Relaxed structures from a DFT study of a vacancy of O at the 180° domain wall on (010) in polar orthorhombic (Pca21) Hf0.5Zr0.5O2

They can include metastable forms and reference structures, such as a clean host or a free molecule. Learned potentials proposed many of the starting structures, and made any amorphous part.

The defect with the wall at one place (Hf36O143Zr36, charge +2), relaxed in r2SCAN+rVV10:
215
Lattice="5.0629 5.2509 0 -5.0629 5.2509 0 -0.0001 0.0004 45.5355" pbc="T T T"
O -1.254 4.086 0.003
O 3.809 4.087 0.003
O -3.761 6.31 0.023
O 1.302 6.31 0.023
Hf 0.074 2.558 1.223
Hf 0.073 7.809 1.223
Zr -2.404 5.34 1.256
Zr 2.659 5.34 1.255
O 1.795 1.956 2.238
O 1.795 7.207 2.238
O -0.736 0.831 2.286
O -0.736 6.082 2.286
O -0.837 3.497 2.776
O -3.369 4.54 2.833
O 1.694 4.54 2.833
O -0.837 8.748 2.776
Zr -2.532 2.807 3.887
Zr 2.531 2.807 3.887
Hf -0.002 5.143 3.91
Hf -0.002 10.394 3.91
O -1.241 1.471 4.898
O -3.788 6.49 4.895
O 1.275 6.49 4.895
O -1.241 6.722 4.898
O -1.241 4.084 5.25
O 3.822 4.084 5.25
O 1.274 3.873 5.252
O 1.274 9.124 5.252
Hf 0.011 2.51 6.249
Hf 0.011 7.761 6.249
Zr -2.518 5.45 6.254
Zr 2.545 5.45 6.254
O 1.816 1.986 7.243
O 1.816 7.236 7.243
O -0.707 0.777 7.271
O -0.707 6.028 7.271
O -0.699 3.399 7.931
O -0.699 8.65 7.931
O -3.241 4.616 7.957
O 1.822 4.616 7.957
Zr -2.515 2.83 8.925
Zr 2.548 2.829 8.925
Hf 0.015 5.14 8.934
Hf 0.015 10.391 8.934
O -1.247 1.469 9.955
O -3.795 6.506 9.953
O 1.268 6.506 9.952
O -1.247 6.72 9.956
O 1.283 3.866 10.304
O -1.235 4.112 10.299
O 3.828 4.112 10.299
O 1.283 9.118 10.304
Hf -0.005 2.533 11.277
Zr -2.534 5.444 11.295
Zr 2.529 5.444 11.295
Hf -0.005 7.784 11.277
O -0.874 0.911 12.444
O 1.66 1.907 12.387
O -0.874 6.162 12.445
O 1.66 7.158 12.386
O -0.739 3.486 12.903
O -3.275 4.584 12.949
O 1.789 4.583 12.949
O -0.739 8.737 12.904
Zr -2.4 2.741 13.921
Zr -2.399 7.991 13.922
Hf -4.976 5.215 13.954
Hf 0.088 5.214 13.953
O -1.28 1.506 15.221
O 1.322 3.717 15.18
O -1.194 4.205 15.209
O 3.868 4.206 15.21
O -3.832 6.419 15.244
O 1.231 6.42 15.242
O -1.28 6.756 15.224
O 1.323 8.969 15.181
Hf -0.02 2.729 16.367
Zr -2.582 5.18 16.384
Zr 2.48 5.181 16.383
Hf -0.02 7.98 16.369
O -1.748 3.333 17.438
O -1.751 8.582 17.439
O -4.289 4.482 17.474
O 0.775 4.48 17.474
O 0.787 1.844 18.027
O 0.785 7.096 18.026
O -1.746 5.971 18.073
O 3.32 5.975 18.067
Zr -2.535 7.742 19.035
Zr 2.53 7.745 19.037
Hf 0.003 0.16 19.054
Hf 0.001 5.401 19.055
O 1.258 3.833 20.105
O -1.253 4.054 20.108
O 3.805 4.056 20.101
O 1.261 9.101 20.106
O -1.301 1.434 20.462
O -3.854 6.469 20.484
O 1.212 6.471 20.463
O -1.305 6.684 20.474
Hf -0.018 2.79 21.412
Zr -2.55 5.112 21.41
Zr 2.509 5.112 21.393
Hf -0.025 8.059 21.384
O -1.826 3.326 22.443
O 0.684 4.531 22.459
O -1.82 8.582 22.467
O 0.69 9.778 22.493
O 3.203 5.926 23.147
O 0.644 7.173 23.126
O 0.652 1.928 23.204
O -1.894 5.939 23.19
Zr 2.44 7.725 24.047
Hf -0.058 0.183 24.111
Hf -0.041 5.452 24.069
Zr -2.569 7.749 24.098
O 1.219 3.902 25.115
O -1.291 4.062 25.111
O 3.765 4.076 25.206
O 1.224 9.116 25.158
O -1.375 1.454 25.45
O 1.183 6.443 25.509
O -1.324 6.718 25.517
O 1.146 1.283 25.686
Hf -0.142 2.871 26.3
Zr -2.564 5.121 26.487
Zr 2.5 5.113 26.488
Hf -0.004 8.031 26.484
O -1.766 3.379 27.52
O 0.828 4.193 27.645
O -4.263 4.528 27.586
O -1.656 8.663 27.648
O 3.51 6.069 28.06
O 0.804 6.98 28.08
O -1.802 6.018 28.152
Hf 4.929 5.158 29.245
Hf -0.045 5.317 29.185
Zr 2.508 7.664 29.182
Zr -2.45 7.729 29.275
O 1.174 3.696 30.201
O -1.356 4.016 30.166
O -3.851 6.361 30.183
O 1.159 8.915 30.203
O 3.701 3.97 30.278
O 1.214 6.325 30.497
O 3.754 6.583 30.539
O -1.289 6.616 30.566
Hf -0.1 2.722 31.574
Zr -2.619 5.041 31.583
Hf -0.03 7.927 31.644
Zr 2.43 5.039 31.666
O -1.875 3.264 32.515
O 0.658 9.717 32.526
O 0.648 4.441 32.573
O -1.83 8.499 32.569
O 0.77 1.764 33.099
O -1.787 5.876 33.209
O 3.272 5.902 33.246
O 0.765 7.029 33.211
Hf -0.01 0.087 34.282
Hf -0.016 5.337 34.306
Zr -2.542 7.644 34.278
Zr 2.531 7.657 34.303
O 1.216 3.761 35.204
O -1.301 3.974 35.215
O 3.769 3.976 35.215
O 1.215 9.02 35.2
O -1.246 1.341 35.597
O -3.809 6.402 35.568
O 1.265 6.409 35.604
O -1.257 6.589 35.592
Hf -0.011 2.727 36.635
Zr -2.553 5.028 36.647
Zr 2.522 5.022 36.643
Hf -0.014 7.977 36.63
O -1.837 3.233 37.559
O 0.688 4.472 37.586
O -1.835 8.48 37.562
O 0.685 9.723 37.584
O 0.726 1.824 38.256
O -1.802 5.873 38.289
O 3.261 5.875 38.288
O 0.713 7.085 38.267
Hf 0.007 0.098 39.322
Hf 0.009 5.35 39.32
Zr -2.523 7.661 39.32
Zr 2.536 7.661 39.318
O 1.245 3.774 40.267
O -1.27 3.984 40.268
O 3.793 3.984 40.269
O 1.245 9.027 40.268
O -1.237 1.36 40.633
O -3.785 6.398 40.631
O 1.279 6.398 40.633
O -1.237 6.61 40.636
Hf 0.023 2.717 41.66
Zr -2.51 5.051 41.682
Zr 2.552 5.051 41.683
Hf 0.023 7.968 41.661
O -1.716 3.289 42.67
O 0.812 4.401 42.716
O -1.715 8.54 42.67
O 0.812 9.652 42.717
O 0.777 1.795 43.26
O -1.753 5.892 43.301
O 3.311 5.892 43.3
O 0.777 7.045 43.26
Zr -2.592 7.76 44.33
Zr 2.471 7.76 44.33
Hf -0.016 0.052 44.35
Hf -0.016 5.303 44.351
O -1.211 1.538 45.515
O 1.253 3.762 45.495
O -1.211 6.789 45.515
O 1.253 9.013 45.495

The defect with the wall at one place (Hf36O143Zr36, charge +2), relaxed in r2SCAN+rVV10:
215
Lattice="5.0629 5.2509 0 -5.0629 5.2509 0 -0.0001 0.0004 45.5355" pbc="T T T"
O 1.224 3.74 0.031
O -1.288 4.091 0.045
O 3.775 4.092 0.048
O -3.94 6.294 0.009
O 1.121 6.295 0.008
O 1.224 8.992 0.028
Hf -0.05 2.524 1.162
Zr -2.548 5.321 1.177
Zr 2.513 5.324 1.179
Hf -0.048 7.777 1.164
O 1.674 7.167 2.241
O 1.662 1.906 2.252
O -0.856 6.033 2.282
O 4.207 6.031 2.282
O -0.856 3.413 2.817
O -0.853 8.665 2.824
O -3.387 4.526 2.868
O 1.673 4.525 2.867
Zr -2.591 2.759 3.83
Zr 2.469 2.759 3.826
Hf -0.068 5.102 3.847
Hf -0.059 10.358 3.845
O -1.325 1.42 4.918
O -3.866 6.439 4.933
O 1.186 6.446 4.901
O -1.336 6.674 4.915
O 1.248 3.804 5.276
O 3.796 4.048 5.261
O -1.273 4.052 5.256
O 1.249 9.066 5.277
Hf -0.046 2.454 6.211
Zr -2.573 5.386 6.211
Zr 2.492 5.386 6.192
Hf -0.058 7.724 6.187
O -0.795 6.019 7.286
O 4.267 5.989 7.316
O 1.697 7.143 7.255
O 1.689 1.881 7.363
O -0.759 3.364 7.893
O 1.806 4.547 7.952
O -3.26 4.581 7.997
O -0.71 8.623 7.953
Zr -2.563 2.738 8.834
Hf 0.028 5.097 8.837
Zr 2.572 2.771 8.907
Hf 0.02 10.35 8.924
O -1.29 1.426 9.925
O 1.242 6.385 9.993
O -1.264 6.647 9.968
O -1.215 4.025 10.211
O 1.294 3.748 10.318
O 3.846 4.076 10.328
O -3.814 6.423 10.299
O 1.301 8.981 10.295
Hf -0.148 2.526 11.198
Zr -2.44 5.222 11.263
Zr 2.522 5.377 11.309
Hf -0.026 7.723 11.302
O -0.754 0.87 12.362
O -0.988 6.158 12.448
O 1.688 7.102 12.375
O -0.906 3.512 12.825
O 1.649 4.32 12.889
O -3.373 4.64 12.94
O -0.803 8.728 12.951
Zr -2.569 2.833 14.006
Hf -0.022 5.153 14.009
Hf -0.013 10.431 14.008
Zr 2.63 2.92 14.183
O -3.747 6.59 14.826
O -1.238 1.512 14.981
O 1.289 6.496 14.968
O -1.194 6.749 15.041
O -1.262 4.118 15.296
O 1.247 9.173 15.342
O 1.256 3.954 15.388
O 3.796 4.109 15.378
Hf 0 2.541 16.382
Zr -2.516 5.482 16.393
Zr 2.531 5.506 16.428
Hf 0.045 7.768 16.427
O -0.658 0.775 17.325
O 1.842 2.025 17.264
O 1.85 7.278 17.326
O -0.685 6.018 17.362
O -0.727 3.423 18.009
O -3.259 4.631 18.04
O -0.721 8.67 18.028
O 1.808 4.633 18.068
Zr 2.511 2.845 19.078
Zr -2.547 2.86 19.106
Hf -0.02 5.149 19.1
Hf -0.021 10.403 19.085
O -1.255 1.467 20.002
O -3.801 6.536 19.992
O 1.259 6.536 20.006
O -1.259 6.719 20.012
O 1.225 3.907 20.405
O -1.292 4.084 20.402
O 3.768 4.082 20.395
O 1.222 9.173 20.404
Hf -0.02 2.516 21.426
Zr -2.555 5.479 21.438
Zr 2.511 5.47 21.435
Hf -0.024 7.77 21.424
O -0.714 0.768 22.379
O 1.803 2.013 22.357
O -0.716 6.023 22.384
O 1.807 7.267 22.354
O -0.74 3.408 23.066
O -3.282 4.627 23.094
O 1.78 4.627 23.093
O -0.743 8.661 23.066
Zr -2.568 2.836 24.111
Zr 2.495 2.837 24.113
Hf -0.039 5.146 24.114
Hf -0.038 10.396 24.114
O -1.28 1.468 25.066
O -3.827 6.515 25.067
O 1.235 6.514 25.067
O -1.28 6.72 25.068
O 1.208 3.886 25.435
O -1.308 4.098 25.431
O 3.755 4.098 25.432
O 1.207 9.136 25.434
Hf -0.056 2.528 26.453
Zr -2.585 5.446 26.475
Zr 2.477 5.447 26.475
Hf -0.056 7.779 26.453
O 1.678 1.954 27.471
O -0.849 6.099 27.518
O 4.214 6.099 27.517
O 1.679 7.205 27.47
O -0.808 3.451 28.058
O -3.341 4.606 28.099
O 1.722 4.606 28.099
O -0.807 8.702 28.058
Zr -2.502 2.738 29.121
Zr 2.561 2.737 29.121
Hf -0.015 5.194 29.143
Hf -0.015 10.445 29.143
O -1.295 1.482 30.299
O 1.183 3.709 30.312
O -3.85 6.412 30.342
O 1.213 6.412 30.342
O -1.295 6.733 30.299
O 1.183 8.96 30.312
O -1.33 4.186 30.356
O 3.733 4.186 30.356
Hf -0.108 2.691 31.55
Zr -2.691 5.156 31.581
Zr 2.372 5.156 31.581
Hf -0.108 7.942 31.55
O -1.833 3.289 32.57
O 0.697 4.423 32.616
O -1.834 8.54 32.57
O 0.697 9.674 32.616
O 0.784 1.76 33.119
O 0.784 7.011 33.119
O -1.745 5.954 33.173
O 3.317 5.954 33.173
Hf -0.042 0.106 34.238
Hf -0.042 5.357 34.238
Zr -2.575 7.693 34.216
Zr 2.488 7.693 34.216
O 1.199 3.781 35.234
O -1.317 4.01 35.23
O 3.746 4.01 35.23
O 1.199 9.032 35.234
O -1.322 1.377 35.587
O -3.869 6.416 35.586
O 1.194 6.416 35.586
O -1.322 6.628 35.587
Hf -0.057 2.74 36.578
Zr -2.591 5.052 36.583
Zr 2.472 5.052 36.583
Hf -0.057 7.991 36.578
O -1.86 3.267 37.58
O 0.663 4.471 37.608
O -1.86 8.518 37.58
O 0.663 9.723 37.608
O 0.647 1.851 38.266
O -1.873 5.886 38.292
O 3.19 5.886 38.292
O 0.647 7.102 38.266
Hf -0.069 0.111 39.262
Hf -0.069 5.362 39.263
Zr -2.602 7.673 39.253
Zr 2.461 7.673 39.253
O 1.194 3.781 40.295
O -1.32 3.998 40.291
O 3.742 3.999 40.291
O 1.195 9.032 40.294
O -3.885 6.387 40.633
O 1.178 6.387 40.633
O -1.34 6.639 40.638
O 3.723 6.639 40.638
Hf -0.05 2.717 41.607
Zr -2.584 5.059 41.626
Zr 2.479 5.059 41.626
Hf -0.05 7.969 41.607
O -1.699 3.357 42.734
O -1.699 8.608 42.735
O 0.836 4.327 42.793
O 0.836 9.578 42.792
O 0.683 1.756 43.233
O 0.683 7.007 43.231
O -1.845 5.93 43.279
O 3.219 5.93 43.278
Zr 2.332 2.516 44.247
Zr 2.332 7.766 44.246
Hf -0.153 5.286 44.278
Hf 4.91 5.285 44.28
O -1.396 1.539 45.516
O -1.397 6.791 45.518

The defect with the wall at one place (Hf36O143Zr36, charge +2), relaxed in r2SCAN+rVV10:
215
Lattice="5.0629 5.2509 0 -5.0629 5.2509 0 -0.0001 0.0004 45.5355" pbc="T T T"
O -1.257 4.094 0.019
O 3.806 4.094 0.019
O -3.821 6.323 0.017
O 1.242 6.323 0.017
Hf 0.035 2.56 1.193
Zr -2.45 5.348 1.217
Zr 2.612 5.349 1.217
Hf 0.035 7.811 1.193
O 1.763 1.964 2.234
O 1.763 7.215 2.233
O -0.766 0.821 2.275
O -0.767 6.073 2.276
O -0.822 3.474 2.798
O -3.355 4.56 2.848
O 1.708 4.56 2.848
O -0.821 8.725 2.798
Zr -2.543 2.808 3.86
Zr 2.52 2.807 3.86
Hf -0.014 5.145 3.881
Hf -0.014 10.396 3.881
O -1.264 1.468 4.902
O -3.811 6.493 4.899
O 1.251 6.493 4.899
O -1.264 6.719 4.903
O 1.274 3.869 5.255
O -1.241 4.09 5.253
O 3.822 4.089 5.254
O 1.274 9.121 5.254
Hf -0.001 2.513 6.223
Zr -2.531 5.447 6.228
Zr 2.532 5.446 6.229
Hf -0.001 7.765 6.224
O -0.74 0.794 7.289
O 1.781 1.969 7.262
O -0.742 6.048 7.291
O 1.784 7.221 7.257
O -0.7 3.405 7.922
O -0.697 8.656 7.926
O -3.242 4.611 7.953
O 1.822 4.609 7.953
Zr -2.499 2.824 8.894
Zr 2.566 2.823 8.897
Hf 0.03 5.144 8.905
Hf 0.031 10.398 8.907
O -1.24 1.488 9.986
O -3.786 6.483 9.996
O 1.274 6.487 9.98
O -1.241 6.738 9.995
O 1.304 3.829 10.295
O -1.217 4.144 10.278
O 3.846 4.144 10.282
O 1.305 9.083 10.296
Hf 0 2.544 11.273
Zr -2.524 5.425 11.294
Zr 2.535 5.433 11.285
Hf 0.004 7.801 11.273
O 1.493 1.785 12.527
O 4.042 6.261 12.539
O 1.515 7.048 12.491
O -1.025 6.273 12.555
O -0.793 3.575 12.83
O -0.774 8.828 12.845
O -3.316 4.496 12.897
O 1.747 4.487 12.885
Zr -2.361 2.722 13.875
Hf 0.135 5.24 13.896
Hf -4.922 5.27 13.903
Zr -2.345 7.974 13.865
O 1.396 3.69 15.172
O -1.114 4.235 15.19
O 3.938 4.245 15.189
O 1.214 6.397 15.244
O 1.398 8.964 15.184
O -1.296 1.565 15.251
O -3.865 6.377 15.32
O -1.314 6.815 15.282
Zr 2.524 5.2 16.343
Hf 0.013 8.017 16.335
Hf 0.036 2.733 16.364
Zr -2.521 5.184 16.375
O -1.644 3.402 17.459
O -4.183 4.456 17.544
O 0.87 4.456 17.485
O -1.638 8.659 17.506
O 3.382 6.017 17.999
O 0.822 7.069 17.956
O 0.819 1.858 18.091
O -1.729 6.02 18.074
Hf 0.023 5.416 18.994
Zr -2.512 7.807 19.034
Zr 2.485 7.786 18.95
Hf -0.005 0.172 19.054
O 1.266 3.868 20.129
O -1.231 4.115 20.114
O 1.274 9.082 20.145
O 3.812 4.151 20.228
O -1.359 1.528 20.342
O 1.214 6.418 20.403
O -1.297 6.786 20.451
O 1.153 1.238 20.646
Hf -0.112 2.843 21.292
Zr -2.507 5.147 21.442
Hf 0.047 8.032 21.449
Zr 2.518 5.178 21.469
O -1.611 3.49 22.559
O -4.1 4.452 22.594
O 0.999 4.103 22.68
O -1.454 8.777 22.73
O 3.7 6.198 22.907
O 0.974 6.873 22.937
O -1.708 6.118 23.059
Hf 4.915 5.109 24.137
Hf -0.045 5.284 24.111
Zr 2.532 7.695 24.121
Zr -2.468 7.775 24.223
O -1.373 4.059 25.15
O -3.843 6.309 25.063
O 1.145 3.663 25.212
O 1.142 8.868 25.168
O 3.668 4.007 25.269
O 1.187 6.293 25.416
O 3.732 6.606 25.462
O -1.315 6.651 25.51
Zr -2.657 5.074 26.526
Hf -0.149 2.723 26.553
Zr 2.393 5.053 26.629
Hf -0.06 7.927 26.602
O -1.899 3.287 27.487
O 0.646 9.715 27.488
O 0.636 4.431 27.56
O -1.834 8.524 27.553
O 0.778 1.751 28.036
O 0.771 7.015 28.15
O -1.79 5.896 28.155
O 3.281 5.931 28.187
Hf -0.032 0.087 29.232
Zr -2.564 7.65 29.231
Hf -0.042 5.343 29.263
Zr 2.509 7.664 29.256
O 1.194 3.763 30.17
O -1.324 3.981 30.178
O 3.746 3.986 30.18
O 1.191 9.023 30.16
O -3.837 6.404 30.524
O -1.272 1.346 30.555
O 1.237 6.415 30.563
O -1.285 6.596 30.553
Hf -0.037 2.732 31.589
Zr -2.58 5.032 31.6
Zr 2.495 5.026 31.596
Hf -0.04 7.984 31.585
O -1.87 3.234 32.514
O 0.655 4.481 32.542
O -1.867 8.482 32.519
O 0.654 9.732 32.539
O 0.695 1.833 33.221
O 0.682 7.094 33.233
O -1.834 5.872 33.255
O 3.23 5.875 33.255
Hf -0.013 0.109 34.278
Hf -0.012 5.36 34.276
Zr -2.543 7.657 34.275
Zr 2.516 7.658 34.272
O 1.23 3.792 35.209
O -1.287 3.972 35.208
O 3.777 3.972 35.209
O 1.23 9.045 35.209
O -1.263 1.342 35.605
O -3.811 6.423 35.604
O 1.253 6.423 35.605
O -1.263 6.592 35.607
Hf -0.013 2.739 36.606
Zr -2.544 5.032 36.617
Zr 2.518 5.032 36.617
Hf -0.012 7.989 36.607
O -1.839 3.242 37.559
O 0.682 4.481 37.586
O -1.839 8.493 37.56
O 0.682 9.732 37.586
O 0.691 1.851 38.27
O -1.83 5.875 38.297
O 3.233 5.875 38.297
O 0.691 7.101 38.27
Hf -0.01 0.11 39.295
Hf -0.01 5.361 39.296
Zr -2.544 7.668 39.291
Zr 2.52 7.668 39.292
O 1.239 3.788 40.272
O -1.276 3.99 40.271
O 3.787 3.99 40.271
O 1.239 9.039 40.272
O -1.265 1.372 40.636
O -3.812 6.404 40.633
O 1.251 6.404 40.634
O -1.265 6.622 40.637
Hf 0.006 2.726 41.633
Hf 0.005 7.977 41.633
Zr -2.527 5.059 41.654
Zr 2.536 5.058 41.654
O -1.713 3.312 42.681
O 0.816 4.391 42.732
O -1.713 8.562 42.681
O 0.816 9.642 42.733
O 0.741 1.798 43.254
O -1.788 5.902 43.297
O 3.275 5.902 43.297
O 0.741 7.049 43.254
Hf -0.057 0.059 44.322
Zr 2.427 2.52 44.295
Hf -0.057 5.31 44.322
Zr 2.427 7.771 44.295
O -1.272 1.548 45.51
O 1.252 3.776 45.515
O -1.272 6.799 45.51
O 1.252 9.027 45.515

The defect with the wall at one place (Hf36O143Zr36, charge +2), relaxed in r2SCAN+rVV10:
215
Lattice="5.0629 5.2509 0 -5.0629 5.2509 0 -0.0001 0.0004 45.5355" pbc="T T T"
O -1.282 4.108 0.014
O 3.781 4.108 0.014
O -3.832 6.338 0.018
O 1.231 6.338 0.018
Hf 0.026 2.567 1.206
Zr -2.467 5.359 1.229
Zr 2.595 5.359 1.229
Hf 0.026 7.818 1.206
O 1.755 1.968 2.238
O 1.755 7.219 2.238
O -0.772 0.818 2.277
O -0.772 6.069 2.277
O -0.836 3.474 2.807
O -0.836 8.725 2.807
O -3.369 4.56 2.856
O 1.694 4.56 2.856
Zr -2.557 2.809 3.876
Zr 2.505 2.808 3.876
Hf -0.029 5.143 3.894
Hf -0.029 10.394 3.894
O -1.274 1.461 4.903
O -3.82 6.493 4.9
O 1.243 6.494 4.9
O -1.274 6.712 4.904
O 1.258 3.874 5.265
O -1.256 4.078 5.264
O 3.806 4.078 5.264
O 1.258 9.125 5.265
Hf -0.008 2.502 6.235
Zr -2.539 5.446 6.24
Zr 2.524 5.446 6.24
Hf -0.008 7.753 6.234
O 1.81 1.984 7.242
O 1.81 7.235 7.242
O -0.709 0.761 7.269
O -0.711 6.013 7.27
O -0.695 3.379 7.95
O -3.236 4.616 7.978
O 1.828 4.616 7.978
O -0.694 8.63 7.952
Zr -2.527 2.825 8.915
Zr 2.537 2.824 8.916
Hf 0.004 5.121 8.925
Hf 0.003 10.371 8.925
O -1.262 1.434 9.936
O -3.807 6.512 9.936
O 1.254 6.511 9.936
O -1.261 6.686 9.941
O 1.283 3.879 10.331
O -1.234 4.067 10.328
O 3.83 4.064 10.331
O 1.283 9.133 10.331
Hf 0.005 2.494 11.256
Zr -2.523 5.446 11.262
Zr 2.54 5.446 11.265
Hf 0.01 7.747 11.26
O -0.696 0.764 12.318
O 1.811 1.967 12.301
O -0.707 6.025 12.328
O 1.826 7.227 12.289
O -0.66 3.376 12.988
O -3.198 4.617 13.026
O 1.866 4.61 13.021
O -0.649 8.625 13.002
Zr -2.482 2.826 13.938
Zr 2.584 2.813 13.937
Hf 0.044 5.117 13.947
Hf 0.055 10.38 13.948
O -1.225 1.452 14.991
O -3.764 6.482 15.039
O 1.282 6.499 14.989
O -1.236 6.695 15.025
O 1.338 3.837 15.363
O -1.185 4.104 15.355
O 3.885 4.089 15.354
O 1.344 9.106 15.389
Hf 0.037 2.495 16.302
Zr -2.49 5.422 16.345
Zr 2.579 5.427 16.288
Hf 0.034 7.765 16.277
O -0.807 0.856 17.449
O 1.69 7.12 17.401
O 1.658 1.866 17.533
O -0.843 6.191 17.526
O -0.713 3.486 17.916
O 1.874 4.543 17.984
O -0.609 8.757 17.981
O -3.181 4.609 18.093
Zr -2.397 2.73 18.888
Hf 0.164 5.132 18.939
Zr -2.256 8.004 18.922
Hf -4.933 5.215 19.032
O -1.176 1.508 20.03
O 1.336 6.271 20.218
O 1.409 3.596 20.257
O -1.074 4.115 20.301
O 3.948 4.175 20.34
O -1.221 6.727 20.255
O 1.398 8.847 20.298
O -3.865 6.256 20.666
Hf -0.066 2.588 21.348
Zr -2.432 5.072 21.495
Zr 2.514 5.13 21.482
Hf 0.069 7.83 21.453
O 4.018 6.207 22.617
O -1.316 3.516 22.74
O 1.231 3.943 22.755
O -3.831 4.176 22.76
O 1.234 6.654 22.757
O -1.251 8.761 22.799
O -1.51 6.184 22.95
Hf -0.03 5.09 24.032
Hf -0.148 10.296 24.038
Zr 2.44 7.802 24.089
Zr -2.497 7.811 24.201
O -3.788 6.222 24.859
O 3.574 4.111 25.248
O -1.445 4.166 25.204
O 1.075 8.827 25.229
O -1.344 1.458 25.312
O 1.06 3.578 25.26
O 1.13 6.235 25.292
O -1.414 6.751 25.548
Zr -2.732 5.191 26.529
Hf -0.296 2.744 26.599
Zr 2.295 5.122 26.618
Hf -0.164 7.962 26.64
O -1.959 3.421 27.533
O 0.608 9.741 27.504
O 3.205 3.409 27.598
O 0.606 4.439 27.586
O 0.841 1.748 27.93
O -1.76 6.016 28.125
O 3.346 6.099 28.055
O 0.81 6.998 28.074
Hf -0.091 0.133 29.203
Zr -2.619 7.709 29.221
Hf -0.099 5.388 29.257
Zr 2.448 7.725 29.254
O 1.127 3.795 30.177
O -1.391 4.051 30.184
O 3.679 4.066 30.179
O 1.12 9.057 30.156
O -1.334 1.407 30.522
O -3.898 6.442 30.486
O 1.179 6.456 30.54
O -1.343 6.664 30.547
Hf -0.102 2.777 31.59
Zr -2.644 5.091 31.601
Zr 2.433 5.079 31.6
Hf -0.1 8.035 31.59
O -1.923 3.288 32.513
O 3.149 3.288 32.522
O 0.605 4.523 32.544
O 0.606 9.779 32.54
O 0.661 1.872 33.204
O -1.873 5.925 33.245
O 3.196 5.933 33.24
O 0.644 7.134 33.219
Hf -0.06 0.154 34.281
Hf -0.06 5.405 34.278
Zr -2.59 7.704 34.277
Zr 2.469 7.706 34.273
O 1.181 3.833 35.208
O -1.336 4.019 35.207
O 3.728 4.021 35.209
O 1.18 9.087 35.208
O -1.307 1.389 35.599
O -3.855 6.466 35.598
O 1.209 6.465 35.599
O -1.308 6.639 35.603
Hf -0.057 2.78 36.613
Zr -2.589 5.076 36.622
Zr 2.473 5.076 36.622
Hf -0.056 8.031 36.613
O -1.881 3.284 37.559
O 0.641 4.521 37.587
O -1.88 8.534 37.56
O 0.642 9.772 37.587
O 0.657 1.887 38.268
O -1.863 5.916 38.296
O 3.2 5.916 38.295
O 0.657 7.138 38.269
Hf -0.045 0.147 39.303
Hf -0.045 5.398 39.303
Zr -2.577 7.705 39.298
Zr 2.486 7.705 39.298
O 1.203 3.822 40.274
O -1.312 4.026 40.273
O 3.751 4.026 40.273
O 1.203 9.073 40.274
O -1.296 1.407 40.638
O -3.842 6.439 40.634
O 1.221 6.439 40.634
O -1.296 6.657 40.638
Hf -0.024 2.757 41.644
Hf -0.024 8.008 41.644
Zr -2.559 5.091 41.662
Zr 2.504 5.091 41.662
O -1.747 3.34 42.682
O 0.783 4.426 42.731
O -1.747 8.591 42.682
O 0.783 9.677 42.731
O 0.719 1.831 43.26
O -1.808 5.932 43.3
O 3.255 5.932 43.3
O 0.719 7.082 43.26
Hf -0.079 0.082 44.332
Zr 2.414 2.541 44.309
Hf -0.079 5.333 44.332
Zr 2.414 7.792 44.309
O -1.285 1.562 45.519
O 1.228 3.792 45.523
O -1.285 6.813 45.519
O 1.228 9.043 45.523
